Relaxed structures from a DFT study of interstitial N at the coincidence interface of RuAl(110) with N-terminated TiN(111)

They can include metastable forms and reference structures, such as a clean host or a free molecule. Learned potentials proposed many of the starting structures, and made any amorphous part.

A periodic cell (Al78N85Ru78Ti63), relaxed in r2SCAN with the first 68 atoms held:
304
Lattice="-2.9827 8.4365 0 -17.8964 -4.2182 0 0.0428 -0.6317 20.9972" pbc="T T T"
Ti -6.276 -0.769 17.341
Ti -1.321 0.802 17.264
Ti -15.205 1.019 17.34
Ti -4.257 1.421 17.283
Ti -18.213 1.636 17.342
Ti -11.225 5.445 17.327
Ti -3.301 6.458 17.33
Ti -16.229 -4.036 17.393
Ti -11.24 -2.417 17.398
Ti -17.233 -1.185 17.447
Ti -9.238 -0.168 17.371
Ti -12.188 0.432 17.402
Ti -7.21 2.055 17.411
Ti -16.2 3.789 17.416
Ti -5.223 4.242 17.444
Ti -8.235 4.855 17.353
Ti -6.272 7.06 17.384
Ti -14.247 -1.791 17.511
Ti -10.185 2.658 17.452
Ti -13.209 3.204 17.458
Ti -2.273 3.633 17.485
N -17.883 -4.485 18.329
N -19.894 1.172 18.316
N -3.921 3.05 18.325
N -17.866 3.3 18.32
N -6.909 3.782 18.322
N -18.877 -1.853 18.401
N -2.942 0.342 18.428
N -14.887 2.618 18.404
N -9.933 4.431 18.433
N -4.916 5.973 18.383
N -15.898 -2.361 18.492
N -10.828 -0.698 18.526
N -16.986 0.495 18.493
N -5.899 0.877 18.505
N -8.864 1.602 18.53
N -11.845 2.06 18.506
N -12.892 4.904 18.521
N -12.853 -2.908 18.565
N -7.933 -1.406 18.616
N -13.88 -0.031 18.613
N -7.905 6.545 18.618
Ru -12.301 -0.96 19.931
Ru -15.267 -0.964 19.99
Ru -9.402 -0.799 20.03
Ru -6.415 -0.804 19.986
Al -1.974 1.276 20.005
Ru -18.279 -0.886 20.083
Ru -3.489 -0.833 20.1
Al -13.861 1.266 20.127
Ru -9.4 3.31 20.069
Ru -12.399 3.364 20.076
Al -10.833 5.459 20.068
Al -16.813 -3.007 20.161
Al -10.811 -3.02 20.215
Al -19.839 1.221 20.199
Al -16.813 1.253 20.227
Al -10.934 1.277 20.153
Al -7.927 1.266 20.227
Al -4.974 1.277 20.187
Ru -18.278 3.332 20.22
Ru -3.528 3.348 20.229
Ru -15.349 3.351 20.187
Ru -6.46 3.392 20.171
Al -7.901 5.463 20.235
Al -4.966 5.511 20.235
Ru -3.383 7.598 20.181
Al -13.825 -3.034 20.267
Ru -18.411 -2.372 1.164
Ru -15.411 -2.377 1.216
Ru -12.379 -2.352 1.224
Al -16.876 -0.269 1.236
Al -13.907 -0.274 1.235
Ru -15.364 1.819 1.174
Ru -12.409 1.819 1.151
Ru -9.443 1.82 1.203
Ru -18.372 1.851 1.202
Ru -6.455 1.852 1.217
Ru -3.455 1.88 1.18
Al -13.86 3.957 1.239
Al -10.915 3.952 1.202
Ru -12.379 6.098 1.18
Ru -9.458 6.083 1.154
Ru -6.477 6.081 1.246
Ru -3.479 6.069 1.21
Al -10.924 -0.26 1.255
Al -7.904 -0.253 1.269
Al -2.027 -0.253 1.258
Al -4.964 -0.243 1.271
Al -19.901 3.954 1.304
Al -16.861 3.956 1.312
Al -7.975 3.959 1.275
Al -4.987 3.972 1.346
Al -1.936 3.97 1.259
Al -16.917 -2.388 3.321
Al -13.896 -2.389 3.333
Al -10.886 -2.386 3.326
Ru -18.384 -0.277 3.338
Ru -15.402 -0.282 3.32
Ru -12.407 -0.28 3.323
Ru -9.409 -0.275 3.34
Ru -6.44 -0.267 3.35
Al -19.871 1.841 3.335
Al -16.883 1.835 3.314
Al -13.897 1.828 3.302
Al -10.922 1.828 3.312
Al -7.93 1.84 3.337
Al -4.939 1.846 3.338
Al -1.988 1.839 3.328
Ru -15.37 3.939 3.339
Ru -12.396 3.938 3.311
Ru -9.444 3.944 3.328
Al -10.909 6.054 3.323
Al -7.966 6.056 3.331
Al -4.959 6.054 3.344
Ru -3.473 -0.266 3.356
Ru -18.378 3.944 3.361
Ru -6.461 3.946 3.376
Ru -3.454 3.944 3.369
Ru -3.488 8.168 3.353
Ru -15.399 -2.418 5.417
Ru -12.381 -2.417 5.422
Al -16.916 -0.301 5.432
Al -13.903 -0.309 5.41
Al -10.89 -0.29 5.406
Ru -18.376 1.82 5.448
Ru -15.399 1.814 5.42
Ru -12.414 1.819 5.399
Ru -9.41 1.834 5.415
Ru -12.394 6.027 5.438
Ru -9.434 6.044 5.446
Ru -6.454 6.047 5.441
Ru -18.403 -2.402 5.45
Al -7.911 -0.28 5.461
Al -4.96 -0.28 5.473
Al -1.998 -0.286 5.464
Ru -6.426 1.834 5.462
Ru -3.47 1.832 5.484
Al -19.88 3.927 5.452
Al -16.852 3.922 5.462
Al -13.885 3.916 5.457
Al -10.932 3.925 5.46
Al -7.945 3.94 5.46
Al -4.94 3.939 5.476
Al -1.975 3.933 5.481
Ru -3.463 6.04 5.453
Al -10.907 1.797 7.431
Al -13.862 -2.459 7.463
Al -16.914 -2.433 7.483
Al -10.862 -2.421 7.532
Ru -15.431 -0.316 7.5
Ru -12.366 -0.321 7.486
Ru -9.403 -0.301 7.538
Al -16.889 1.797 7.526
Al -13.926 1.762 7.465
Al -7.897 1.821 7.508
Al -10.913 6.018 7.529
Al -7.968 6.032 7.521
Al -4.95 6.026 7.534
Ru -18.403 -0.282 7.628
Ru -6.416 -0.302 7.635
Ru -3.49 -0.319 7.618
Ru -0.511 -0.337 7.57
Al -19.851 1.806 7.552
Al -4.955 1.827 7.59
Al -2.001 1.809 7.568
Ru -18.358 3.896 7.565
Ru -15.341 3.886 7.645
Ru -12.429 3.877 7.629
Ru -9.424 3.925 7.581
Ru -6.429 3.96 7.59
Ru -3.452 3.951 7.648
Al -13.897 -0.527 9.309
Al -10.89 -0.35 9.542
Al -7.938 -0.293 9.545
Al -19.887 3.928 9.511
Ru -18.354 -2.467 9.63
Ru -15.451 -2.428 9.58
Al -16.889 -0.368 9.55
Al -2.044 -0.269 9.592
Ru -12.306 1.801 9.574
Ru -9.385 1.773 9.59
Al -10.865 3.895 9.633
Al -7.917 3.894 9.563
Al -4.896 3.88 9.633
Al -16.915 3.963 9.627
Ru -12.423 -2.451 9.652
Ru -9.371 -2.432 9.69
Al -5.002 -0.293 9.719
Ru -15.452 1.775 9.723
Ru -3.434 1.795 9.727
Ru -6.441 1.85 9.714
Al -1.937 3.868 9.706
Ru -18.386 1.881 9.835
Al -13.855 3.903 9.813
Ru -9.42 5.975 9.806
Ru -6.431 5.952 9.767
Ru -3.529 6.096 9.85
N -13.822 0.834 10.561
N -7.945 -1.338 11.178
N -0.008 -0.285 11.203
N -16.711 0.533 11.233
N -1.963 5.244 11.177
N -7.904 6.619 11.169
N -2.947 0.295 11.28
N -3.999 3.137 11.286
N -17.848 3.363 11.307
N -6.977 3.613 11.26
N -9.943 4.34 11.305
N -5.004 5.921 11.267
N -18.86 -1.599 11.362
N -10.959 -0.738 11.417
N -5.912 0.779 11.368
N -14.906 2.905 11.398
N -12.896 4.877 11.383
N -12.892 -2.929 11.509
N -15.883 -2.28 11.482
N -13.864 -0.159 11.532
N -8.949 1.452 11.47
N -11.904 2.188 11.528
Ti -10.623 0.988 12.344
Ti -2.643 2.004 12.34
Ti -16.514 2.196 12.336
Ti -5.66 2.555 12.345
Ti -19.502 2.793 12.291
Ti -14.552 -3.387 12.405
Ti -17.558 -2.792 12.373
Ti -9.574 -1.835 12.416
Ti -7.61 0.363 12.423
Ti -13.566 1.621 12.435
Ti -8.63 3.16 12.391
Ti -3.658 4.781 12.39
Ti -6.6 5.381 12.429
Ti -4.611 7.629 12.407
Ti -12.517 -1.246 12.515
Ti -15.584 -0.65 12.527
Ti -4.618 -0.231 12.464
Ti -18.556 -0.026 12.465
Ti -11.568 3.811 12.531
Ti -14.53 4.434 12.512
Ti -9.567 5.99 12.455
N -1.315 0.857 13.637
N -18.198 1.677 13.622
N -2.301 3.668 13.643
N -5.278 4.236 13.633
N -3.289 6.463 13.602
N -6.276 7.042 13.642
N -16.231 -4 13.665
N -14.22 -1.775 13.744
N -17.226 -1.163 13.698
N -6.28 -0.784 13.682
N -9.25 -0.174 13.714
N -15.215 1.071 13.714
N -4.286 1.447 13.654
N -7.262 2.03 13.677
N -10.233 2.641 13.728
N -16.212 3.853 13.743
N -8.25 4.846 13.651
N -11.225 5.486 13.698
N -11.218 -2.36 13.756
N -12.217 0.449 13.77
N -13.217 3.25 13.759
Ti -17.871 -4.535 14.818
Ti -2.967 0.268 14.841
Ti -15.889 -2.291 14.928
Ti -18.873 -1.697 14.862
Ti -7.907 -1.313 14.907
Ti -10.861 -0.705 14.942
Ti -16.874 0.521 14.904
Ti -5.945 0.886 14.884
Ti -19.872 1.131 14.855
Ti -8.91 1.507 14.927
Ti -14.876 2.719 14.941
Ti -3.945 3.119 14.854
Ti -17.869 3.304 14.865
Ti -6.928 3.718 14.87
Ti -9.891 4.345 14.914
Ti -4.978 5.935 14.865
Ti -7.935 6.538 14.886
Ti -12.901 -2.889 14.983
Ti -13.881 -0.123 14.966
Ti -11.891 2.109 14.959
Ti -12.882 4.958 14.954
N -1.644 -0.848 16.047
N -14.541 -3.426 16.128
N -17.543 -2.845 16.063
N -4.616 -0.253 16.103
N -18.543 -0.052 16.099
N -7.589 0.378 16.146
N -2.632 1.983 16.051
N -16.549 2.176 16.111
N -5.603 2.584 16.079
N -19.533 2.8 16.052
N -8.58 3.191 16.116
N -11.556 3.774 16.144
N -3.622 4.782 16.057
N -6.594 5.401 16.079
N -9.563 6.009 16.113
N -9.566 -1.822 16.158
N -12.557 -1.243 16.196
N -15.554 -0.669 16.172
N -10.56 0.985 16.166
N -13.548 1.558 16.155
N -14.534 4.373 16.161

A periodic cell (Al78N85Ru78Ti63), relaxed in r2SCAN with the first 68 atoms held:
304
Lattice="-2.9827 8.4365 0 -17.8964 -4.2182 0 0.0428 -0.6317 20.9972" pbc="T T T"
Ti -6.276 -0.769 17.341
Ti -1.321 0.802 17.264
Ti -15.205 1.019 17.34
Ti -4.257 1.421 17.283
Ti -18.213 1.636 17.342
Ti -11.225 5.445 17.327
Ti -3.301 6.458 17.33
Ti -16.229 -4.036 17.393
Ti -11.24 -2.417 17.398
Ti -17.233 -1.185 17.447
Ti -9.238 -0.168 17.371
Ti -12.188 0.432 17.402
Ti -7.21 2.055 17.411
Ti -16.2 3.789 17.416
Ti -5.223 4.242 17.444
Ti -8.235 4.855 17.353
Ti -6.272 7.06 17.384
Ti -14.247 -1.791 17.511
Ti -10.185 2.658 17.452
Ti -13.209 3.204 17.458
Ti -2.273 3.633 17.485
N -17.883 -4.485 18.329
N -19.894 1.172 18.316
N -3.921 3.05 18.325
N -17.866 3.3 18.32
N -6.909 3.782 18.322
N -18.877 -1.853 18.401
N -2.942 0.342 18.428
N -14.887 2.618 18.404
N -9.933 4.431 18.433
N -4.916 5.973 18.383
N -15.898 -2.361 18.492
N -10.828 -0.698 18.526
N -16.986 0.495 18.493
N -5.899 0.877 18.505
N -8.864 1.602 18.53
N -11.845 2.06 18.506
N -12.892 4.904 18.521
N -12.853 -2.908 18.565
N -7.933 -1.406 18.616
N -13.88 -0.031 18.613
N -7.905 6.545 18.618
Ru -12.301 -0.96 19.931
Ru -15.267 -0.964 19.99
Ru -9.402 -0.799 20.03
Ru -6.415 -0.804 19.986
Al -1.974 1.276 20.005
Ru -18.279 -0.886 20.083
Ru -3.489 -0.833 20.1
Al -13.861 1.266 20.127
Ru -9.4 3.31 20.069
Ru -12.399 3.364 20.076
Al -10.833 5.459 20.068
Al -16.813 -3.007 20.161
Al -10.811 -3.02 20.215
Al -19.839 1.221 20.199
Al -16.813 1.253 20.227
Al -10.934 1.277 20.153
Al -7.927 1.266 20.227
Al -4.974 1.277 20.187
Ru -18.278 3.332 20.22
Ru -3.528 3.348 20.229
Ru -15.349 3.351 20.187
Ru -6.46 3.392 20.171
Al -7.901 5.463 20.235
Al -4.966 5.511 20.235
Ru -3.383 7.598 20.181
Al -13.825 -3.034 20.267
Ru -18.413 -2.353 1.164
Ru -15.412 -2.356 1.215
Ru -12.381 -2.331 1.224
Al -16.875 -0.251 1.24
Al -13.908 -0.256 1.241
Ru -15.364 1.838 1.178
Ru -12.412 1.838 1.155
Ru -9.446 1.839 1.206
Ru -18.372 1.87 1.203
Ru -6.459 1.869 1.217
Ru -3.457 1.898 1.179
Al -13.863 3.976 1.243
Al -10.918 3.97 1.204
Ru -12.383 6.116 1.182
Ru -9.461 6.101 1.153
Ru -6.48 6.099 1.245
Ru -3.48 6.086 1.209
Al -10.927 -0.24 1.258
Al -7.912 -0.235 1.274
Al -4.966 -0.225 1.27
Al -2.028 -0.235 1.257
Al -19.903 3.974 1.304
Al -16.863 3.977 1.315
Al -7.978 3.977 1.274
Al -4.992 3.991 1.343
Al -1.935 3.989 1.262
Al -16.918 -2.348 3.319
Al -13.898 -2.348 3.332
Al -10.893 -2.348 3.329
Ru -18.381 -0.236 3.341
Ru -15.403 -0.241 3.327
Ru -12.407 -0.239 3.332
Ru -6.447 -0.233 3.35
Al -19.874 1.879 3.334
Al -16.883 1.875 3.316
Al -13.897 1.866 3.311
Al -10.929 1.868 3.319
Al -7.935 1.873 3.339
Al -4.948 1.88 3.336
Al -1.992 1.878 3.324
Ru -15.375 3.982 3.346
Ru -12.401 3.975 3.316
Ru -9.448 3.98 3.329
Al -10.916 6.09 3.323
Al -7.969 6.09 3.329
Al -4.966 6.09 3.339
Ru -9.422 -0.237 3.354
Ru -3.478 -0.228 3.355
Ru -18.382 3.987 3.362
Ru -6.468 3.98 3.373
Ru -3.461 3.982 3.362
Ru -3.492 8.206 3.353
Ru -18.406 -2.34 5.439
Ru -15.401 -2.345 5.417
Ru -12.391 -2.34 5.428
Ru -9.423 -2.344 5.439
Al -16.901 -0.236 5.449
Al -13.897 -0.236 5.431
Al -10.916 -0.228 5.449
Ru -18.379 1.883 5.445
Ru -15.401 1.881 5.427
Ru -12.417 1.882 5.416
Ru -9.415 1.884 5.422
Ru -9.439 6.095 5.445
Ru -6.461 6.1 5.438
Ru -3.476 6.101 5.446
Al -7.916 -0.228 5.466
Al -4.97 -0.23 5.471
Al -2.003 -0.226 5.465
Ru -6.436 1.883 5.467
Ru -3.485 1.885 5.475
Al -19.882 3.991 5.457
Al -16.869 3.992 5.462
Al -13.89 3.986 5.463
Al -10.936 3.984 5.459
Al -7.948 3.99 5.457
Al -4.953 3.994 5.469
Al -1.994 3.992 5.459
Al -16.915 -2.341 7.473
Al -13.887 -2.326 7.481
Al -10.872 -2.333 7.536
Ru -15.388 -0.231 7.544
Al -19.879 1.892 7.522
Al -16.895 1.887 7.52
Al -13.932 1.883 7.487
Al -10.892 1.872 7.45
Al -7.904 1.885 7.524
Al -2.024 1.877 7.546
Al -10.921 6.086 7.527
Al -7.972 6.093 7.519
Al -4.953 6.101 7.527
Ru -3.506 -0.26 7.609
Ru -18.432 -0.203 7.572
Ru -12.401 -0.223 7.575
Ru -9.402 -0.235 7.552
Ru -6.425 -0.243 7.644
Ru -0.519 -0.245 7.575
Al -4.967 1.888 7.592
Ru -18.37 3.986 7.588
Ru -15.375 4.017 7.614
Ru -12.427 3.967 7.616
Ru -9.424 3.993 7.579
Ru -6.436 4.021 7.59
Ru -3.475 4.02 7.64
Al -16.92 -0.279 9.442
Al -19.917 4.08 9.54
Ru -12.461 -2.364 9.6
Ru -18.406 -2.327 9.614
Ru -15.453 -2.324 9.582
Al -10.876 -0.274 9.556
Al -13.894 -0.204 9.587
Al -7.938 -0.235 9.566
Al -2.055 -0.186 9.573
Ru -9.376 1.836 9.625
Ru -15.387 1.923 9.63
Ru -12.313 1.879 9.561
Al -10.87 3.948 9.606
Al -16.921 4.016 9.644
Al -7.911 3.959 9.571
Al -4.908 3.953 9.649
Ru -9.368 -2.369 9.702
Al -5.01 -0.234 9.726
Ru -6.438 1.915 9.726
Ru -3.447 1.86 9.716
Al -1.987 3.961 9.668
Ru -18.447 1.945 9.765
Al -13.864 3.983 9.792
Ru -9.426 6.025 9.806
Ru -6.435 6.03 9.76
Ru -3.524 6.206 9.857
N -16.057 0.571 11.048
N -17.45 0.701 11.123
N -7.927 -1.333 11.177
N -0.004 -0.324 11.241
N -2.041 5.266 11.161
N -7.914 6.611 11.185
N -2.961 0.303 11.269
N -4.008 3.149 11.292
N -17.858 3.364 11.306
N -6.983 3.604 11.269
N -9.939 4.33 11.286
N -5.016 5.899 11.262
N -18.887 -1.644 11.414
N -10.895 -0.774 11.402
N -5.913 0.776 11.359
N -14.822 2.869 11.38
N -12.88 4.872 11.371
N -12.852 -2.976 11.456
N -15.851 -2.313 11.494
N -13.754 -0.211 11.48
N -8.924 1.421 11.469
N -11.899 2.151 11.467
Ti -13.559 1.584 12.274
Ti -2.659 1.992 12.342
Ti -16.506 2.109 12.3
Ti -5.667 2.545 12.346
Ti -19.506 2.782 12.297
Ti -14.498 -3.443 12.398
Ti -17.531 -2.779 12.361
Ti -9.551 -1.858 12.419
Ti -7.605 0.349 12.446
Ti -10.604 0.958 12.357
Ti -8.632 3.15 12.383
Ti -3.691 4.776 12.408
Ti -6.616 5.375 12.42
Ti -4.606 7.628 12.398
Ti -12.493 -1.271 12.472
Ti -15.391 -0.695 12.5
Ti -4.622 -0.241 12.468
Ti -11.577 3.782 12.51
Ti -14.508 4.393 12.533
Ti -9.561 5.975 12.456
Ti -18.618 -0.085 12.58
N -1.317 0.839 13.645
N -5.293 4.23 13.639
N -3.299 6.457 13.611
N -6.281 7.037 13.639
N -16.224 -4.018 13.672
N -17.194 -1.168 13.674
N -6.278 -0.795 13.687
N -9.242 -0.19 13.72
N -12.204 0.421 13.747
N -15.184 1.037 13.711
N -4.299 1.438 13.66
N -18.205 1.661 13.659
N -7.264 2.022 13.682
N -10.232 2.624 13.716
N -13.203 3.217 13.736
N -2.353 3.65 13.674
N -16.202 3.817 13.722
N -8.252 4.834 13.65
N -11.219 5.459 13.696
N -11.199 -2.388 13.757
N -14.178 -1.818 13.75
Ti -17.867 -4.542 14.816
Ti -2.977 0.262 14.844
Ti -15.893 -2.306 14.927
Ti -18.887 -1.718 14.88
Ti -7.902 -1.326 14.91
Ti -10.848 -0.727 14.935
Ti -13.853 -0.132 14.948
Ti -16.869 0.491 14.892
Ti -5.951 0.877 14.89
Ti -19.885 1.122 14.879
Ti -8.908 1.496 14.931
Ti -11.894 2.092 14.935
Ti -14.864 2.691 14.92
Ti -3.95 3.112 14.86
Ti -17.851 3.284 14.867
Ti -6.934 3.711 14.869
Ti -9.893 4.327 14.908
Ti -4.988 5.937 14.866
Ti -7.939 6.531 14.888
Ti -12.885 -2.9 14.98
Ti -12.87 4.939 14.957
N -1.646 -0.85 16.048
N -14.53 -3.437 16.125
N -17.536 -2.851 16.065
N -4.618 -0.259 16.105
N -18.537 -0.061 16.104
N -7.591 0.369 16.148
N -2.64 1.975 16.061
N -16.539 2.159 16.105
N -5.613 2.577 16.086
N -19.533 2.796 16.054
N -8.581 3.184 16.117
N -11.554 3.761 16.141
N -3.631 4.779 16.065
N -6.597 5.397 16.081
N -9.565 5.999 16.112
N -9.562 -1.833 16.159
N -12.549 -1.251 16.194
N -15.544 -0.676 16.166
N -10.561 0.975 16.161
N -13.543 1.545 16.15
N -14.525 4.357 16.156

A periodic cell (Al78N85Ru78Ti63), relaxed in r2SCAN with the first 68 atoms held:
304
Lattice="-2.9827 8.4365 0 -17.8964 -4.2182 0 0.0428 -0.6317 20.9972" pbc="T T T"
Ti -6.276 -0.769 17.341
Ti -1.321 0.802 17.264
Ti -15.205 1.019 17.34
Ti -4.257 1.421 17.283
Ti -18.213 1.636 17.342
Ti -11.225 5.445 17.327
Ti -3.301 6.458 17.33
Ti -16.229 -4.036 17.393
Ti -11.24 -2.417 17.398
Ti -17.233 -1.185 17.447
Ti -9.238 -0.168 17.371
Ti -12.188 0.432 17.402
Ti -7.21 2.055 17.411
Ti -16.2 3.789 17.416
Ti -5.223 4.242 17.444
Ti -8.235 4.855 17.353
Ti -6.272 7.06 17.384
Ti -14.247 -1.791 17.511
Ti -10.185 2.658 17.452
Ti -13.209 3.204 17.458
Ti -2.273 3.633 17.485
N -17.883 -4.485 18.329
N -19.894 1.172 18.316
N -3.921 3.05 18.325
N -17.866 3.3 18.32
N -6.909 3.782 18.322
N -18.877 -1.853 18.401
N -2.942 0.342 18.428
N -14.887 2.618 18.404
N -9.933 4.431 18.433
N -4.916 5.973 18.383
N -15.898 -2.361 18.492
N -10.828 -0.698 18.526
N -16.986 0.495 18.493
N -5.899 0.877 18.505
N -8.864 1.602 18.53
N -11.845 2.06 18.506
N -12.892 4.904 18.521
N -12.853 -2.908 18.565
N -7.933 -1.406 18.616
N -13.88 -0.031 18.613
N -7.905 6.545 18.618
Ru -12.301 -0.96 19.931
Ru -15.267 -0.964 19.99
Ru -9.402 -0.799 20.03
Ru -6.415 -0.804 19.986
Al -1.974 1.276 20.005
Ru -18.279 -0.886 20.083
Ru -3.489 -0.833 20.1
Al -13.861 1.266 20.127
Ru -9.4 3.31 20.069
Ru -12.399 3.364 20.076
Al -10.833 5.459 20.068
Al -16.813 -3.007 20.161
Al -10.811 -3.02 20.215
Al -19.839 1.221 20.199
Al -16.813 1.253 20.227
Al -10.934 1.277 20.153
Al -7.927 1.266 20.227
Al -4.974 1.277 20.187
Ru -18.278 3.332 20.22
Ru -3.528 3.348 20.229
Ru -15.349 3.351 20.187
Ru -6.46 3.392 20.171
Al -7.901 5.463 20.235
Al -4.966 5.511 20.235
Ru -3.383 7.598 20.181
Al -13.825 -3.034 20.267
Ru -9.45 6.099 1.148
Ru -18.409 -2.356 1.162
Ru -15.409 -2.36 1.21
Ru -12.376 -2.334 1.218
Al -16.87 -0.254 1.239
Al -13.903 -0.259 1.237
Ru -15.36 1.833 1.175
Ru -12.405 1.833 1.152
Ru -9.439 1.835 1.203
Ru -18.367 1.865 1.203
Ru -6.451 1.866 1.216
Ru -3.45 1.896 1.179
Al -13.857 3.971 1.237
Al -10.907 3.966 1.196
Ru -12.374 6.114 1.172
Ru -6.472 6.095 1.245
Ru -3.474 6.081 1.209
Al -10.921 -0.244 1.256
Al -7.9 -0.237 1.27
Al -4.955 -0.227 1.27
Al -2.023 -0.239 1.256
Al -19.899 3.969 1.301
Al -16.86 3.971 1.31
Al -7.967 3.973 1.27
Al -4.982 3.987 1.345
Al -1.928 3.985 1.264
Al -16.916 -2.356 3.308
Al -13.892 -2.358 3.31
Al -10.875 -2.357 3.304
Ru -18.368 -0.243 3.348
Ru -15.393 -0.247 3.329
Ru -12.398 -0.245 3.332
Ru -9.404 -0.244 3.343
Ru -6.428 -0.237 3.347
Al -19.863 1.87 3.336
Al -16.872 1.868 3.319
Al -13.887 1.862 3.308
Al -10.914 1.86 3.317
Al -7.916 1.866 3.334
Al -4.929 1.874 3.336
Al -1.977 1.87 3.328
Ru -15.363 3.971 3.33
Ru -12.381 3.967 3.297
Ru -9.428 3.971 3.32
Al -10.885 6.083 3.296
Al -7.951 6.084 3.328
Al -4.95 6.082 3.342
Ru -3.463 -0.236 3.356
Ru -18.376 3.976 3.354
Ru -6.451 3.973 3.374
Ru -3.443 3.974 3.368
Ru -3.483 8.197 3.35
Ru -15.397 -2.364 5.391
Ru -12.374 -2.362 5.381
Ru -9.368 -2.356 5.384
Ru -18.385 -2.35 5.447
Al -13.89 -0.257 5.435
Al -10.892 -0.243 5.433
Ru -18.365 1.863 5.448
Ru -15.378 1.855 5.43
Ru -12.401 1.857 5.416
Ru -9.393 1.87 5.411
Al -19.876 3.972 5.441
Al -16.849 3.963 5.436
Al -13.859 3.965 5.42
Al -10.906 3.961 5.438
Ru -9.416 6.087 5.437
Ru -6.439 6.088 5.44
Al -16.88 -0.247 5.471
Al -7.889 -0.23 5.462
Al -4.945 -0.239 5.472
Al -1.983 -0.24 5.465
Ru -6.41 1.875 5.463
Ru -3.458 1.874 5.48
Al -7.929 3.979 5.453
Al -4.928 3.982 5.472
Al -1.963 3.979 5.482
Ru -3.454 6.083 5.454
Al -13.88 -2.387 7.383
Al -10.789 -2.379 7.385
Al -10.866 1.852 7.441
Al -16.873 -2.354 7.479
Ru -9.38 -0.247 7.536
Al -16.87 1.845 7.528
Al -19.849 1.874 7.549
Al -13.918 1.85 7.508
Al -7.882 1.871 7.512
Ru -18.353 3.979 7.538
Al -10.897 6.075 7.52
Al -7.952 6.082 7.517
Al -4.929 6.086 7.536
Ru -15.36 -0.262 7.585
Ru -12.369 -0.269 7.57
Ru -6.4 -0.255 7.639
Ru -3.475 -0.273 7.617
Ru -0.489 -0.262 7.569
Ru -18.387 -0.22 7.623
Al -4.94 1.874 7.591
Al -1.99 1.865 7.558
Ru -12.391 3.941 7.571
Ru -15.322 3.975 7.564
Ru -9.402 3.981 7.569
Ru -6.411 4.009 7.585
Ru -3.445 4.003 7.646
Ru -12.242 -2.229 9.367
Al -16.908 3.768 9.491
Al -19.865 4.031 9.523
Ru -18.333 -2.37 9.608
Ru -15.34 -2.321 9.631
Al -16.88 -0.276 9.573
Al -7.92 -0.251 9.552
Al -13.855 -0.16 9.6
Al -10.792 -0.197 9.618
Al -2.013 -0.203 9.585
Ru -9.341 1.84 9.616
Ru -12.294 1.87 9.55
Al -10.856 3.943 9.588
Al -4.885 3.934 9.641
Al -7.883 3.957 9.558
Ru -9.408 -2.375 9.661
Al -4.992 -0.25 9.728
Ru -3.417 1.839 9.722
Ru -15.396 1.852 9.723
Ru -6.418 1.902 9.718
Al -13.816 3.916 9.747
Al -1.952 3.914 9.68
Ru -18.493 1.933 9.808
Ru -9.417 6.011 9.802
Ru -6.42 6.016 9.762
Ru -3.519 6.167 9.872
N -13.589 -3.118 10.4
N -7.952 -1.336 11.165
N -0.018 -0.308 11.217
N -1.978 5.218 11.192
N -7.909 6.617 11.182
N -2.956 0.304 11.271
N -16.758 0.47 11.32
N -4.006 3.139 11.29
N -6.983 3.604 11.269
N -9.957 4.338 11.287
N -5.012 5.901 11.267
N -18.862 -1.629 11.384
N -5.919 0.777 11.362
N -14.908 2.893 11.382
N -17.896 3.291 11.381
N -12.936 4.882 11.361
N -12.907 -2.9 11.533
N -15.895 -2.342 11.53
N -10.941 -0.716 11.466
N -13.836 -0.217 11.485
N -8.932 1.437 11.478
N -11.939 2.165 11.473
Ti -13.592 1.59 12.273
Ti -2.648 2.002 12.346
Ti -16.547 2.18 12.34
Ti -5.667 2.548 12.348
Ti -19.552 2.753 12.273
Ti -17.582 -2.796 12.383
Ti -9.587 -1.838 12.397
Ti -15.529 -0.657 12.442
Ti -7.613 0.357 12.445
Ti -10.613 1.003 12.367
Ti -8.636 3.166 12.38
Ti -3.667 4.762 12.402
Ti -6.61 5.374 12.42
Ti -9.575 5.981 12.449
Ti -4.634 7.623 12.405
Ti -4.625 -0.237 12.469
Ti -18.541 -0.042 12.477
Ti -11.595 3.803 12.502
Ti -14.648 -3.461 12.553
Ti -12.529 -1.189 12.555
Ti -14.514 4.378 12.565
N -1.324 0.844 13.643
N -18.207 1.649 13.648
N -5.288 4.229 13.639
N -8.258 4.841 13.648
N -3.301 6.45 13.61
N -6.282 7.035 13.64
N -16.236 -4.024 13.692
N -17.21 -1.178 13.701
N -6.284 -0.792 13.683
N -9.254 -0.183 13.721
N -15.211 1.04 13.699
N -4.294 1.442 13.659
N -7.267 2.025 13.682
N -10.245 2.64 13.715
N -13.222 3.223 13.735
N -2.307 3.655 13.653
N -16.214 3.826 13.747
N -11.238 5.473 13.686
N -11.235 -2.376 13.753
N -14.231 -1.797 13.776
N -12.235 0.45 13.751
Ti -17.863 -4.545 14.824
Ti -2.972 0.261 14.842
Ti -18.893 -1.714 14.876
Ti -7.909 -1.323 14.908
Ti -10.858 -0.721 14.947
Ti -16.871 0.488 14.906
Ti -5.953 0.879 14.889
Ti -19.875 1.108 14.868
Ti -8.915 1.503 14.933
Ti -11.92 2.102 14.93
Ti -14.886 2.705 14.927
Ti -3.948 3.108 14.86
Ti -17.858 3.262 14.899
Ti -6.935 3.71 14.868
Ti -9.903 4.331 14.906
Ti -4.987 5.929 14.867
Ti -7.939 6.534 14.883
Ti -12.904 -2.907 14.997
Ti -15.899 -2.29 14.954
Ti -13.889 -0.135 14.961
Ti -12.883 4.953 14.952
N -1.65 -0.853 16.049
N -14.54 -3.437 16.137
N -17.548 -2.852 16.07
N -4.62 -0.257 16.104
N -18.544 -0.061 16.102
N -7.593 0.373 16.145
N -2.637 1.978 16.057
N -16.541 2.156 16.116
N -5.61 2.58 16.082
N -19.539 2.788 16.061
N -8.585 3.188 16.117
N -11.561 3.77 16.138
N -3.627 4.776 16.06
N -6.598 5.397 16.08
N -9.567 6.002 16.11
N -9.566 -1.829 16.16
N -12.559 -1.246 16.197
N -15.553 -0.674 16.179
N -10.567 0.983 16.161
N -13.55 1.551 16.151
N -14.531 4.361 16.16
